Relaxed crystal structures

Mg2HgCdS4 (Pc), relaxed in r2SCAN+rVV10:
{"group": "Pn", "cell": {"a": 8.139, "b": 7.063, "c": 6.635, "beta": 90}, "sites": [["Mg", "2a", 0.125, 0.8325, 0], ["Mg", "2a", 0.3751, 0.3329, 0], ["Cd", "2a", 0.6248, 0.8354, 0.0004], ["Hg", "2a", 0.8757, 0.3352, 0.002], ["S", "2a", 0.1169, 0.8279, 0.3677], ["S", "2a", 0.3815, 0.3245, 0.3676], ["S", "2a", 0.6337, 0.8402, 0.3833], ["S", "2a", 0.8685, 0.3389, 0.3883]]}
